Relaxed structures: Au3In with Ni on 4 of 18 Au sites

The cell and atoms relaxed within their starting symmetry. The learned potential PET-MAD chose the sites of any additives.

The crystal (Au14In6Ni4), relaxed in r2SCAN:
24
Lattice="6.8239 0.0966 -0.1493 3.2148 6.7759 -0.0657 0.4057 1.4505 8.9611" pbc="T T T"
Au 4.307 5.019 0.104
Au 2.203 3.075 0.555
In 6.209 2.89 0.765
Au 4.139 0.94 1.218
Au 1.083 0.597 1.773
In 9.079 5.58 2.084
Au 6.214 5.339 2.399
Au 4.147 3.361 2.695
Au 7.929 3.111 3.148
Au 5.926 1.093 3.853
In 3.021 0.999 3.999
Ni 4.206 5.843 4.114
Ni 7.857 5.601 4.526
In 5.857 3.77 4.972
Au 2.989 3.672 5.301
Ni 0.984 1.817 5.746
Ni 4.637 1.602 6.166
Au 5.814 6.426 6.272
In 2.906 6.329 6.424
Au 7.744 4.404 6.986
Au 4.695 4.034 7.582
In 2.626 2.082 7.88
Au 6.599 1.917 8.027
Au 7.736 6.822 8.495
